Relaxed surfaces of CaFe4As3 (Pnma)

Miller indices refer to the conventional cell with roughly a = 11.9 Å, b = 3.7 Å, c = 11.6 Å. A slab's termination, or an adsorbate's site, needn't be the most stable one. Unless it was free, the lattice is the bulk crystal's, which may come from another functional.

A (101) slab with As16Fe20 beyond the crystal's formula (As46Ca10Fe60, net moment 11.2 μB), relaxed in r2SCAN:
116
Lattice="3.875 0 0 0 33.1082 0 0 0 31.7744" pbc="T T F"
As 2.906 6.044 7.654
Fe 0.969 4.752 7.899
As 0.969 2.626 8.952
As 0.969 19.154 9.238
Fe 2.906 4.28 9.406
As 2.906 16.182 9.464
As 2.906 32.783 9.526
Ca 0.969 7.325 9.639
As 2.906 12.616 9.798
As 2.906 29.065 9.849
Fe 0.969 10.966 10.12
Fe 0.969 27.456 10.145
Fe 2.906 1.929 10.432
As 2.906 9.439 10.499
Fe 2.906 18.364 10.476
As 2.906 25.906 10.564
Fe 0.969 16.328 10.886
Fe 0.969 32.854 10.95
Fe 0.969 4.089 11.008
Fe 0.969 20.723 11.069
As 2.906 22.288 11.249
Fe 2.906 14.577 11.301
Fe 2.906 31.08 11.305
As 2.906 5.746 11.383
Fe 0.969 12.957 11.465
Fe 0.969 29.438 11.49
Fe 2.906 11.418 12.074
Fe 2.906 27.909 12.12
As 0.969 1.843 12.17
Fe 0.969 9.685 12.228
As 0.969 18.42 12.169
Fe 0.969 26.203 12.228
Fe 2.906 3.48 12.498
Fe 2.906 7.882 12.488
Fe 2.906 20.052 12.513
Fe 2.906 24.372 12.486
As 0.969 14.951 12.881
As 0.969 31.437 12.896
Fe 0.969 5.596 13.08
Fe 0.969 22.17 13.057
Fe 2.906 13.442 13.552
Fe 2.906 29.943 13.579
As 0.969 11.667 13.7
As 0.969 28.188 13.739
Ca 2.906 0.284 13.978
As 0.969 7.888 13.972
Ca 2.906 16.848 14
As 0.969 24.428 13.972
Fe 0.969 3.277 14.181
Fe 0.969 19.867 14.169
As 2.906 4.9 14.529
As 2.906 21.49 14.508
Ca 2.906 9.794 15.246
Ca 2.906 26.325 15.26
Fe 0.969 12.823 15.808
Fe 0.969 29.349 15.846
As 0.969 1.476 15.922
As 2.906 14.293 15.852
As 0.969 18.061 15.91
Fe 2.906 19.528 15.929
As 2.906 30.816 15.864
Fe 2.906 2.946 15.966
Ca 0.969 5.975 16.528
Ca 0.969 22.552 16.515
As 0.969 10.869 17.246
As 0.969 27.387 17.267
Fe 2.906 12.492 17.593
Fe 2.906 29.01 17.605
As 2.906 7.881 17.802
Ca 0.969 15.485 17.797
As 2.906 24.449 17.803
Ca 0.969 32.029 17.775
As 2.906 20.69 18.035
As 2.906 4.102 18.075
Fe 0.969 2.327 18.223
Fe 0.969 18.934 18.195
Fe 2.906 10.172 18.695
Fe 2.906 26.707 18.718
As 2.906 0.818 18.893
As 2.906 17.44 18.878
Fe 0.969 7.887 19.286
Fe 0.969 12.289 19.276
Fe 0.969 24.505 19.289
Fe 0.969 28.826 19.261
Fe 2.906 6.084 19.547
Fe 2.906 22.674 19.547
As 2.906 13.926 19.605
As 2.906 30.457 19.606
Fe 0.969 4.351 19.7
Fe 0.969 20.968 19.654
Fe 2.906 2.812 20.309
Fe 2.906 19.439 20.284
As 0.969 10.023 20.392
Fe 0.969 1.192 20.473
Fe 0.969 17.797 20.469
As 0.969 26.59 20.525
Fe 2.906 28.154 20.705
Fe 2.906 11.68 20.766
Fe 2.906 16.024 20.825
Fe 2.906 32.549 20.889
As 0.969 22.972 21.211
As 0.969 6.33 21.275
Fe 0.969 13.84 21.342
Fe 0.969 30.513 21.299
Fe 2.906 21.421 21.63
Fe 2.906 4.802 21.655
As 0.969 19.812 21.925
As 0.969 3.153 21.976
Ca 2.906 8.444 22.135
As 0.969 16.094 22.248
As 0.969 32.695 22.31
Fe 0.969 11.488 22.368
As 2.906 29.723 22.536
As 2.906 13.143 22.823
Fe 2.906 11.017 23.876
As 0.969 9.725 24.121

A (101) slab with As10Fe12 beyond the crystal's formula (As22Ca4Fe28, net moment 2.4 μB), relaxed in r2SCAN:
54
Lattice="3.875 0 0 0 16.5541 0 0 0 28.8881" pbc="T T F"
As 0.969 2.797 7.512
Fe 2.906 4.074 8.111
As 2.906 16.178 8.1
As 2.906 12.574 8.465
Fe 2.906 1.867 9.1
As 2.906 9.451 9.23
Fe 0.969 16.305 9.507
Fe 0.969 4.073 9.669
As 2.906 5.768 9.862
Fe 2.906 14.56 9.915
Fe 0.969 12.952 9.957
Fe 2.906 11.432 10.586
Fe 0.969 9.628 10.707
As 0.969 1.838 10.783
Fe 2.906 3.49 11.113
Fe 2.906 7.826 11.092
As 0.969 14.912 11.491
Fe 0.969 5.608 11.655
Fe 2.906 13.396 12.113
As 0.969 11.642 12.181
Ca 2.906 0.285 12.583
As 0.969 7.869 12.552
Fe 0.969 3.32 12.772
As 2.906 4.941 13.121
Ca 2.906 9.814 13.743
Fe 0.969 12.785 14.31
As 2.906 14.258 14.393
As 0.969 1.511 14.495
Fe 2.906 2.984 14.578
Ca 0.969 5.954 15.145
As 0.969 10.828 15.767
Fe 2.906 12.449 16.116
As 2.906 7.9 16.336
Ca 0.969 15.484 16.305
As 2.906 4.127 16.708
Fe 0.969 2.373 16.775
Fe 2.906 10.161 17.233
As 2.906 0.857 17.397
Fe 0.969 7.942 17.796
Fe 0.969 12.279 17.775
As 2.906 13.931 18.105
Fe 2.906 6.141 18.181
Fe 0.969 4.337 18.302
Fe 2.906 2.817 18.931
Fe 0.969 1.209 18.973
As 0.969 10.001 19.026
Fe 2.906 11.696 19.219
Fe 2.906 16.018 19.381
As 0.969 6.317 19.658
Fe 0.969 13.902 19.788
As 0.969 3.195 20.423
Fe 0.969 11.695 20.777
As 0.969 16.145 20.788
As 2.906 12.972 21.377

A (101) slab with As14Fe16 beyond the crystal's formula (As50Ca12Fe64, net moment 1.3 μB), relaxed in r2SCAN:
126
Lattice="7.7501 0 0 0 16.5541 0 0 0 35.9664" pbc="T T F"
As 6.781 4.117 8.691
As 6.781 6.283 9.703
As 2.906 6.057 9.796
Fe 0.966 4.721 9.97
Fe 4.846 4.72 9.97
As 1 2.6 11.036
As 4.812 2.6 11.036
Fe 6.781 4.304 11.413
Fe 2.906 4.278 11.51
As 2.905 16.227 11.622
As 6.782 16.234 11.601
Ca 1.008 7.345 11.777
Ca 4.804 7.345 11.777
As 2.905 12.609 11.904
As 6.781 12.613 11.903
Fe 0.966 10.962 12.214
Fe 4.846 10.962 12.212
Fe 6.781 1.946 12.475
Fe 2.906 1.92 12.567
As 6.781 9.436 12.581
As 2.906 9.453 12.6
Fe 0.964 16.314 13.036
Fe 4.848 16.313 13.035
Fe 0.956 4.091 13.072
Fe 4.856 4.091 13.072
As 6.781 5.749 13.423
Fe 2.905 14.562 13.414
Fe 6.781 14.568 13.411
As 2.905 5.743 13.484
Fe 0.967 12.942 13.576
Fe 4.845 12.942 13.572
Fe 2.905 11.414 14.179
Fe 6.781 11.403 14.173
As 0.953 1.86 14.257
As 4.859 1.86 14.256
Fe 0.964 9.682 14.324
Fe 4.848 9.681 14.322
Fe 2.906 3.49 14.579
Fe 6.781 3.502 14.572
Fe 2.905 7.881 14.586
Fe 6.782 7.887 14.574
As 0.968 14.92 15.007
As 4.844 14.919 15.006
Fe 0.958 5.603 15.151
Fe 4.854 5.601 15.15
Fe 2.906 13.414 15.678
Fe 6.781 13.415 15.673
As 0.967 11.647 15.812
As 4.844 11.648 15.804
Ca 2.907 0.313 16.062
Ca 6.78 0.307 16.072
As 0.965 7.884 16.063
As 4.847 7.884 16.061
Fe 0.97 3.293 16.265
Fe 4.843 3.292 16.265
As 2.906 4.917 16.606
As 6.781 4.908 16.612
Ca 2.907 9.78 17.355
Ca 6.779 9.781 17.354
Fe 0.969 12.802 17.929
Fe 4.843 12.808 17.903
As 0.97 1.492 18.006
As 4.842 1.495 18.007
Fe 2.906 2.967 18.037
As 2.905 14.277 17.96
As 6.783 14.274 17.959
Fe 6.782 2.961 18.063
Ca 0.968 5.989 18.611
Ca 4.846 5.988 18.613
As 0.969 10.852 19.36
As 4.844 10.861 19.354
Fe 2.905 12.476 19.701
Fe 6.782 12.477 19.701
As 2.91 7.885 19.904
As 6.778 7.885 19.906
Ca 0.968 15.456 19.904
Ca 4.845 15.462 19.894
As 2.908 4.122 20.154
As 6.781 4.121 20.163
Fe 0.969 2.355 20.288
Fe 4.844 2.354 20.294
Fe 2.917 10.166 20.816
Fe 6.771 10.168 20.816
As 2.907 0.849 20.959
As 6.781 0.85 20.96
Fe 0.97 7.887 21.38
Fe 4.843 7.882 21.393
Fe 0.969 12.279 21.387
Fe 4.844 12.267 21.395
Fe 2.911 6.087 21.643
Fe 6.777 6.088 21.644
As 2.922 13.909 21.709
As 6.766 13.909 21.71
Fe 0.97 4.355 21.787
Fe 4.844 4.366 21.793
Fe 2.908 2.827 22.39
Fe 6.78 2.827 22.395
As 0.97 10.026 22.483
As 4.844 10.019 22.543
Fe 0.97 1.207 22.553
Fe 4.844 1.2 22.556
Fe 2.919 11.678 22.894
Fe 6.769 11.678 22.894
Fe 2.911 16.009 22.931
Fe 6.777 16.01 22.932
As 0.969 6.316 23.367
As 4.844 6.333 23.385
Fe 0.969 13.849 23.4
Fe 4.844 13.823 23.491
Fe 2.909 4.807 23.752
Fe 6.779 4.807 23.755
As 0.97 3.16 24.062
As 4.844 3.156 24.064
Ca 2.867 8.424 24.189
Ca 6.821 8.424 24.189
As 0.97 16.096 24.345
As 4.843 16.089 24.366
Fe 0.969 11.49 24.456
Fe 4.844 11.465 24.553
As 2.875 13.169 24.93
As 6.813 13.169 24.93
Fe 2.909 11.048 25.996
Fe 6.779 11.048 25.996
As 0.969 9.712 26.171
As 4.844 9.486 26.263
As 4.844 11.652 27.275

A (101) slab with As12Fe14 beyond the crystal's formula (As48Ca12Fe62, net moment 6.3 μB), relaxed in r2SCAN:
122
Lattice="7.7501 0 0 0 16.5541 0 0 0 31.7744" pbc="T T F"
As 2.906 6.068 7.661
As 6.781 6.068 7.662
Fe 0.969 4.772 7.907
Fe 4.844 4.777 7.911
As 0.969 2.643 8.958
As 4.844 2.651 8.962
Fe 2.904 4.303 9.415
Fe 6.784 4.302 9.413
As 2.912 16.252 9.522
As 6.776 16.254 9.523
Ca 0.969 7.37 9.62
Ca 4.844 7.355 9.653
As 2.97 12.631 9.836
As 6.718 12.631 9.836
Fe 4.844 10.987 10.146
Fe 2.907 1.95 10.436
Fe 6.781 1.951 10.438
As 2.914 9.46 10.571
As 6.774 9.46 10.57
Fe 0.969 16.318 10.942
Fe 0.968 4.104 11.01
Fe 4.845 4.118 11.015
Fe 4.844 16.332 10.954
Fe 0.969 12.957 11.349
Fe 2.91 14.581 11.328
Fe 6.778 14.58 11.327
As 2.894 5.769 11.386
As 6.793 5.766 11.387
Fe 4.844 12.98 11.487
Fe 2.882 11.431 12.029
Fe 6.805 11.432 12.029
As 0.97 1.863 12.174
As 4.843 1.874 12.172
Fe 0.969 9.64 12.171
Fe 4.844 9.678 12.25
Fe 2.904 3.502 12.497
Fe 6.784 3.499 12.507
Fe 2.877 7.883 12.516
Fe 6.811 7.881 12.515
As 0.969 14.91 12.908
As 4.844 14.942 12.929
Fe 0.972 5.616 13.107
Fe 4.841 5.601 13.09
As 0.968 11.643 13.623
Fe 2.906 13.415 13.556
Fe 6.782 13.417 13.557
As 4.845 11.662 13.682
Ca 2.899 0.313 13.991
Ca 6.789 0.313 13.988
As 0.968 7.89 14.024
As 4.845 7.889 13.977
Fe 0.97 3.293 14.191
Fe 4.843 3.293 14.187
As 2.907 4.9 14.546
As 6.78 4.913 14.54
Ca 2.904 9.811 15.224
Ca 6.784 9.811 15.231
Fe 0.968 12.794 15.747
Fe 4.845 12.803 15.795
As 2.904 14.268 15.843
As 6.784 14.269 15.847
As 0.971 1.501 15.931
As 4.842 1.5 15.927
Fe 2.907 2.975 16.028
Fe 6.781 2.966 15.979
Ca 4.841 5.958 16.544
Ca 0.972 5.958 16.55
As 0.968 10.869 17.229
As 4.845 10.856 17.234
Fe 2.905 12.476 17.583
Fe 6.782 12.476 17.587
As 2.908 7.879 17.75
As 6.78 7.879 17.798
Ca 0.976 15.456 17.784
Ca 4.836 15.456 17.786
As 6.78 4.107 18.093
Fe 0.969 2.354 18.218
Fe 4.844 2.352 18.218
As 2.907 4.126 18.152
Fe 2.903 10.153 18.668
Fe 6.784 10.168 18.685
As 6.781 0.827 18.846
As 2.906 0.859 18.867
Fe 0.999 7.886 19.258
Fe 4.815 7.888 19.259
Fe 0.971 12.267 19.278
Fe 4.841 12.27 19.267
Fe 6.781 6.091 19.525
Fe 2.906 6.129 19.603
As 2.905 13.906 19.601
As 6.783 13.895 19.602
Fe 0.993 4.338 19.746
Fe 4.82 4.337 19.745
Fe 6.781 2.789 20.287
Fe 0.965 1.188 20.447
Fe 4.847 1.189 20.447
Fe 2.906 2.812 20.425
As 0.981 10 20.388
As 4.832 10.003 20.388
Fe 2.907 11.665 20.764
Fe 6.78 11.651 20.759
Fe 2.906 16.005 20.832
Fe 6.781 15.991 20.82
As 0.961 6.309 21.204
As 4.852 6.309 21.204
Fe 0.968 13.819 21.338
Fe 4.844 13.818 21.336
Fe 6.781 4.782 21.628
As 0.905 3.137 21.938
As 4.907 3.138 21.938
Ca 6.782 8.414 22.121
Ca 2.906 8.399 22.155
As 0.963 16.071 22.253
As 4.849 16.069 22.252
Fe 0.971 11.466 22.36
Fe 4.841 11.467 22.361
As 2.906 13.126 22.816
As 6.782 13.118 22.812
Fe 2.906 10.997 23.867
Fe 6.781 10.992 23.863
As 0.969 9.701 24.114
As 4.844 9.701 24.112

A (101) slab with As10Fe14 beyond the crystal's formula (As22Ca4Fe30, net moment 4.7 μB), relaxed in r2SCAN:
56
Lattice="3.875 0 0 0 16.5541 0 0 0 28.8881" pbc="T T F"
As 0.969 2.81 7.474
Fe 2.906 4.08 8.077
As 2.906 16.191 8.069
As 2.906 12.52 8.398
Fe 0.969 10.908 8.686
Fe 2.906 1.877 9.064
As 2.906 9.371 9.095
Fe 0.969 16.318 9.48
Fe 0.969 4.074 9.64
As 2.906 5.772 9.83
Fe 2.906 14.53 9.849
Fe 0.969 12.879 10.043
Fe 2.906 11.357 10.667
As 0.969 1.838 10.755
Fe 0.969 9.658 10.771
Fe 2.906 7.863 11.036
Fe 2.906 3.491 11.083
As 0.969 14.893 11.426
Fe 0.969 5.609 11.61
Fe 2.906 13.4 12.124
As 0.969 11.643 12.291
As 0.969 7.871 12.517
Ca 2.906 0.275 12.551
Fe 0.969 3.308 12.742
As 2.906 4.948 13.075
Ca 2.906 9.772 13.799
Fe 0.969 12.797 14.406
As 2.906 14.271 14.411
As 0.969 1.498 14.477
Fe 2.906 2.972 14.482
Ca 0.969 5.997 15.089
As 0.969 10.821 15.813
Fe 2.906 12.461 16.146
Ca 0.969 15.494 16.337
As 2.906 7.898 16.371
As 2.906 4.126 16.598
Fe 0.969 2.369 16.765
Fe 2.906 10.16 17.278
As 2.906 0.876 17.462
Fe 0.969 12.278 17.805
Fe 0.969 7.906 17.852
Fe 2.906 6.111 18.117
As 2.906 13.931 18.133
Fe 0.969 4.412 18.221
Fe 2.906 2.89 18.845
Fe 0.969 1.238 19.04
As 0.969 9.997 19.058
Fe 2.906 11.694 19.248
Fe 2.906 16.005 19.408
As 0.969 6.398 19.793
Fe 0.969 13.891 19.824
Fe 2.906 4.861 20.202
As 0.969 3.249 20.49
Fe 0.969 11.689 20.812
As 0.969 16.132 20.819
As 2.906 12.959 21.414

A (101) slab with As6Fe6 beyond the crystal's formula (As48Ca14Fe62, net moment 4 μB), relaxed in r2SCAN:
124
Lattice="7.7501 0 0 0 16.5541 0 0 0 31.7744" pbc="T T F"
As 2.908 6.11 7.632
As 6.779 6.11 7.633
Fe 0.969 4.829 7.899
Fe 4.843 4.821 7.894
Ca 4.844 14.345 8.57
As 0.969 2.702 8.931
As 4.843 2.695 8.933
Fe 2.904 4.349 9.4
Fe 6.783 4.348 9.398
As 2.917 16.331 9.492
As 6.77 16.333 9.492
Ca 0.969 7.366 9.632
Ca 4.843 7.35 9.663
As 2.916 12.589 9.802
As 6.773 12.589 9.802
Fe 4.844 10.955 10.165
Fe 2.909 2.015 10.414
Fe 6.778 2.015 10.417
As 2.919 9.421 10.584
As 6.769 9.421 10.584
Fe 0.969 16.346 10.912
Fe 0.967 4.13 11.006
Fe 4.845 4.145 11.005
Fe 4.844 16.413 10.985
Fe 0.969 12.949 11.337
Fe 2.924 14.593 11.298
Fe 6.764 14.593 11.297
As 2.896 5.778 11.399
As 6.791 5.775 11.399
Fe 4.844 12.963 11.49
Fe 2.884 11.415 12.014
Fe 6.803 11.416 12.015
As 0.97 1.873 12.164
As 4.842 1.904 12.188
Fe 0.969 9.621 12.18
Fe 4.844 9.661 12.269
Fe 2.901 3.513 12.484
Fe 6.786 3.51 12.497
Fe 2.879 7.876 12.54
Fe 6.808 7.873 12.539
As 0.969 14.927 12.868
As 4.844 14.945 12.928
Fe 0.971 5.603 13.114
Fe 4.841 5.591 13.101
Fe 2.896 13.429 13.531
Fe 6.791 13.43 13.53
As 0.968 11.64 13.603
As 4.844 11.664 13.668
Ca 2.898 0.315 13.996
Ca 6.79 0.318 13.994
As 0.968 7.885 14.039
As 4.845 7.883 14
Fe 0.969 3.286 14.192
Fe 4.843 3.293 14.202
As 6.781 4.897 14.547
As 2.906 4.883 14.551
Ca 2.902 9.813 15.227
Ca 6.785 9.812 15.233
Fe 0.968 12.799 15.722
Fe 4.844 12.813 15.776
As 2.901 14.27 15.833
As 6.786 14.27 15.834
As 0.974 1.499 15.942
As 4.839 1.499 15.94
Fe 6.782 2.956 15.999
Fe 2.907 2.97 16.052
Ca 0.973 5.956 16.548
Ca 4.84 5.957 16.542
As 0.969 10.886 17.223
As 4.844 10.872 17.227
Fe 2.906 12.483 17.582
Fe 6.782 12.476 17.572
As 2.907 7.884 17.735
As 6.781 7.886 17.774
Ca 0.977 15.454 17.778
Ca 4.835 15.451 17.78
As 6.781 4.105 18.106
Fe 0.979 2.34 18.244
Fe 4.834 2.339 18.244
As 2.907 4.129 18.171
Fe 2.904 10.166 18.661
Fe 6.784 10.178 18.674
As 6.781 0.824 18.846
As 2.906 0.842 18.907
Fe 0.996 7.893 19.234
Fe 4.817 7.895 19.235
Fe 0.974 12.256 19.291
Fe 4.839 12.259 19.278
Fe 6.781 6.108 19.506
Fe 2.906 6.148 19.595
As 2.905 13.896 19.61
As 6.783 13.865 19.587
Fe 0.991 4.354 19.76
Fe 4.822 4.353 19.76
Fe 6.781 2.806 20.284
Fe 2.906 2.82 20.437
As 0.979 9.991 20.375
As 4.834 9.994 20.375
Fe 0.951 1.176 20.477
Fe 4.861 1.176 20.478
Fe 2.908 11.639 20.769
Fe 6.78 11.624 20.769
Fe 6.781 15.91 20.789
Fe 2.906 15.977 20.862
As 0.956 6.348 21.19
As 4.856 6.348 21.19
Fe 0.966 13.754 21.36
Fe 4.847 13.754 21.357
Fe 6.781 4.814 21.609
As 0.959 3.18 21.972
As 4.852 3.18 21.972
Ca 2.906 8.403 22.142
Ca 6.782 8.419 22.112
As 0.958 15.992 22.283
As 4.855 15.991 22.282
Fe 0.971 11.42 22.375
Fe 4.842 11.421 22.376
As 2.906 13.067 22.843
As 6.782 13.074 22.841
Ca 6.781 1.424 23.204
Fe 2.906 10.94 23.876
Fe 6.782 10.948 23.88
As 0.967 9.659 24.142
As 4.847 9.659 24.141

A (101) slab with As12Fe12 beyond the crystal's formula (As48Ca12Fe60, net moment 13.4 μB), relaxed in r2SCAN:
120
Lattice="7.7501 0 0 0 16.5541 0 0 0 31.6733" pbc="T T F"
As 3.654 5.673 7.504
As 6.038 5.676 7.506
As 0.969 3.103 8.832
As 4.844 2.768 8.957
Fe 3.015 4.296 9.357
Fe 6.673 4.296 9.358
As 2.904 16.312 9.44
As 6.784 16.312 9.44
Ca 0.968 7.151 9.467
As 2.905 12.594 9.7
As 6.782 12.594 9.7
Ca 4.844 7.313 9.759
Fe 0.969 10.936 10.017
Fe 4.844 10.924 10.029
Fe 2.877 2.005 10.379
Fe 6.811 2.005 10.379
As 2.875 9.384 10.397
As 6.813 9.383 10.395
Fe 0.969 16.382 10.85
Fe 4.844 16.373 10.856
Fe 0.969 4.127 11.041
Fe 4.844 4.072 11.082
Fe 2.907 14.579 11.188
Fe 6.781 14.578 11.189
As 2.898 5.732 11.334
As 6.79 5.732 11.334
Fe 0.969 12.925 11.361
Fe 4.844 12.927 11.359
Fe 2.907 11.384 11.975
Fe 6.78 11.383 11.974
As 0.968 1.872 12.134
Fe 0.969 9.666 12.136
Fe 4.844 9.665 12.139
As 4.844 1.852 12.161
Fe 2.897 7.882 12.434
Fe 6.791 7.883 12.432
Fe 2.901 3.489 12.509
Fe 6.786 3.489 12.509
As 0.969 14.927 12.772
As 4.844 14.919 12.782
Fe 0.969 5.593 13.069
Fe 4.844 5.601 13.082
Fe 2.905 13.423 13.453
Fe 6.783 13.419 13.453
As 0.97 11.658 13.602
As 4.842 11.656 13.601
Ca 2.904 0.29 13.949
As 0.967 7.894 13.921
As 4.845 7.896 13.913
Ca 6.784 0.288 13.95
Fe 0.969 3.296 14.178
Fe 4.844 3.295 14.173
As 2.904 4.92 14.532
As 6.783 4.92 14.532
Ca 2.905 9.79 15.162
Ca 6.783 9.797 15.158
Fe 0.974 12.81 15.72
Fe 4.839 12.809 15.719
As 2.907 14.283 15.762
As 6.781 14.274 15.764
As 0.968 1.486 15.912
As 4.844 1.495 15.909
Fe 2.901 2.958 15.954
Fe 6.786 2.96 15.954
Ca 0.97 5.979 16.511
Ca 4.842 5.971 16.515
As 0.971 10.849 17.142
As 4.842 10.849 17.141
Fe 2.906 12.473 17.495
Fe 6.781 12.474 17.5
Ca 0.972 15.478 17.725
Ca 4.841 15.481 17.723
As 2.908 7.875 17.752
As 6.78 7.873 17.761
As 2.905 4.111 18.072
As 6.783 4.113 18.072
Fe 0.97 2.346 18.22
Fe 4.842 2.35 18.22
Fe 2.906 10.176 18.605
Fe 6.781 10.168 18.591
As 2.907 0.842 18.901
As 6.781 0.85 18.891
Fe 0.978 7.887 19.239
Fe 4.834 7.886 19.241
Fe 0.974 12.28 19.164
Fe 4.839 12.28 19.164
Fe 2.907 6.103 19.537
Fe 6.781 6.104 19.535
As 2.907 13.896 19.54
As 6.781 13.917 19.512
Fe 0.968 4.385 19.698
Fe 4.845 4.386 19.699
Fe 2.906 2.843 20.312
Fe 6.781 2.842 20.315
As 0.977 10.037 20.34
As 4.836 10.037 20.339
Fe 0.969 1.19 20.485
Fe 4.844 1.191 20.485
Fe 2.906 11.642 20.633
Fe 6.782 11.697 20.592
Fe 2.906 15.941 20.824
Fe 6.781 15.95 20.818
As 1 6.385 21.276
As 4.812 6.385 21.278
Fe 0.998 13.763 21.294
Fe 4.815 13.764 21.294
Fe 6.781 4.845 21.644
Fe 2.906 4.833 21.656
Ca 6.782 8.456 21.914
As 0.97 3.175 21.973
As 4.843 3.175 21.973
Ca 2.907 8.618 22.206
As 0.971 16.011 22.233
As 4.842 16.011 22.233
Fe 0.86 11.473 22.316
Fe 4.952 11.473 22.315
As 6.781 13.001 22.717
As 2.906 12.666 22.842
As 0.221 10.095 24.169
As 5.587 10.092 24.167

A (101) slab with As16Fe22 beyond the crystal's formula (As46Ca10Fe62, net moment 5.1 μB), relaxed in r2SCAN:
118
Lattice="3.875 0 0 0 33.1082 0 0 0 31.7744" pbc="T T F"
As 2.906 6.031 7.659
Fe 0.969 4.737 7.904
As 0.969 19.385 8.898
As 0.969 2.614 8.963
Fe 2.906 4.27 9.413
As 2.906 16.217 9.483
Fe 2.906 20.653 9.502
As 2.906 32.779 9.534
Ca 0.969 7.308 9.647
As 2.906 12.6 9.792
As 2.906 29.08 9.847
Fe 0.969 10.951 10.108
Fe 0.969 27.466 10.125
Fe 2.906 1.921 10.446
As 2.906 9.427 10.494
Fe 2.906 18.451 10.489
As 2.906 25.933 10.53
Fe 0.969 16.34 10.896
Fe 0.969 4.078 11.017
Fe 0.969 32.855 10.959
Fe 0.969 20.646 11.064
Fe 2.906 14.573 11.276
As 2.906 22.339 11.257
Fe 2.906 31.08 11.314
As 2.906 5.734 11.387
Fe 0.969 12.936 11.458
Fe 0.969 29.433 11.496
Fe 2.906 11.404 12.07
Fe 2.906 27.912 12.112
As 0.969 1.839 12.185
Fe 0.969 9.679 12.222
As 0.969 18.412 12.178
Fe 0.969 26.217 12.207
Fe 2.906 3.476 12.511
Fe 2.906 7.875 12.486
Fe 2.906 20.063 12.51
Fe 2.906 24.425 12.471
As 0.969 14.935 12.861
As 0.969 31.435 12.902
Fe 0.969 22.173 13.039
Fe 0.969 5.592 13.085
Fe 2.906 13.433 13.546
Fe 2.906 29.94 13.585
As 0.969 11.66 13.696
As 0.969 28.188 13.741
Ca 2.906 0.28 13.992
As 0.969 7.885 13.97
Ca 2.906 16.856 13.981
As 0.969 24.428 13.952
Fe 0.969 3.274 14.194
Fe 0.969 19.875 14.169
As 2.906 4.901 14.537
As 2.906 21.513 14.507
Ca 2.906 9.788 15.244
Ca 2.906 26.323 15.248
Fe 0.969 12.822 15.804
As 2.906 14.294 15.836
As 0.969 1.475 15.938
As 0.969 18.067 15.905
Fe 2.906 19.537 15.919
Fe 0.969 29.341 15.855
As 2.906 30.81 15.87
Fe 2.906 2.947 15.97
Ca 0.969 5.981 16.531
Ca 0.969 22.554 16.526
As 0.969 10.868 17.238
As 0.969 27.364 17.267
Fe 2.906 12.494 17.581
Fe 2.906 29.002 17.606
As 2.906 7.884 17.804
Ca 0.969 15.489 17.782
As 2.906 24.449 17.822
Ca 0.969 32.022 17.793
As 2.906 20.69 18.034
As 2.906 4.109 18.079
Fe 0.969 2.336 18.228
Fe 0.969 18.937 18.19
Fe 2.906 10.177 18.69
Fe 2.906 26.704 18.735
As 2.906 0.834 18.913
As 2.906 17.442 18.872
Fe 0.969 7.894 19.288
Fe 0.969 12.293 19.263
Fe 0.969 24.452 19.303
Fe 0.969 28.814 19.264
Fe 2.906 6.09 19.553
As 2.906 13.93 19.59
Fe 2.906 22.661 19.567
As 2.906 30.465 19.596
Fe 0.969 4.365 19.705
Fe 0.969 20.965 19.662
Fe 2.906 2.833 20.317
Fe 2.906 19.444 20.278
As 0.969 10.035 20.387
Fe 0.969 1.196 20.499
Fe 0.969 17.798 20.46
As 0.969 26.538 20.517
Fe 2.906 28.232 20.71
Fe 2.906 11.691 20.758
Fe 2.906 16.022 20.815
Fe 2.906 32.538 20.879
As 0.969 22.944 21.244
As 0.969 6.342 21.28
Fe 0.969 13.848 21.328
Fe 0.969 30.426 21.286
Fe 2.906 21.411 21.65
Fe 2.906 4.818 21.666
As 0.969 19.797 21.928
As 0.969 3.169 21.982
Ca 2.906 8.461 22.127
As 0.969 16.098 22.241
Fe 0.969 28.224 22.272
As 0.969 32.661 22.291
Fe 0.969 11.499 22.362
As 2.906 13.155 22.811
As 2.906 29.492 22.876
Fe 2.906 11.032 23.87
As 0.969 9.738 24.116

A (101) slab with As6Fe8 beyond the crystal's formula (As24Ca6Fe32, net moment 0.4 μB), relaxed in r2SCAN:
62
Lattice="3.875 0 0 0 16.5541 0 0 0 31.7744" pbc="T T F"
As 2.906 6.053 7.639
Fe 0.969 4.759 7.885
As 0.969 2.636 8.945
Fe 2.906 4.293 9.395
As 2.906 16.256 9.507
Ca 0.969 7.326 9.628
As 2.906 12.606 9.799
Fe 0.969 10.956 10.108
Fe 2.906 1.946 10.427
As 2.906 9.435 10.488
Fe 0.969 16.323 10.935
Fe 0.969 4.1 10.998
Fe 2.906 14.569 11.3
As 2.906 5.753 11.373
Fe 0.969 12.939 11.467
Fe 2.906 11.404 12.072
As 0.969 1.859 12.163
Fe 0.969 9.681 12.219
Fe 2.906 3.494 12.492
Fe 2.906 7.886 12.483
As 0.969 14.919 12.896
Fe 0.969 5.606 13.071
Fe 2.906 13.417 13.566
As 0.969 11.65 13.703
Ca 2.906 0.304 13.976
As 0.969 7.889 13.968
Fe 0.969 3.29 14.175
As 2.906 4.913 14.522
Ca 2.906 9.788 15.25
Fe 0.969 12.807 15.813
As 0.969 1.492 15.918
As 2.906 14.276 15.856
Fe 2.906 2.962 15.961
Ca 0.969 5.981 16.524
As 0.969 10.856 17.253
Fe 2.906 12.479 17.599
As 2.906 7.88 17.806
Ca 0.969 15.464 17.798
As 2.906 4.118 18.072
Fe 0.969 2.352 18.208
Fe 2.906 10.163 18.703
As 2.906 0.85 18.879
Fe 0.969 7.883 19.291
Fe 0.969 12.275 19.282
Fe 2.906 6.088 19.556
As 2.906 13.91 19.612
Fe 0.969 4.365 19.702
Fe 2.906 2.83 20.308
As 0.969 10.015 20.401
Fe 0.969 1.2 20.475
Fe 2.906 11.669 20.776
Fe 2.906 16 20.84
As 0.969 6.334 21.287
Fe 0.969 13.822 21.348
Fe 2.906 4.813 21.666
As 0.969 3.163 21.975
Ca 2.906 8.443 22.147
As 0.969 16.067 22.268
Fe 0.969 11.475 22.379
As 2.906 13.133 22.829
Fe 2.906 11.01 23.889
As 0.969 9.716 24.135
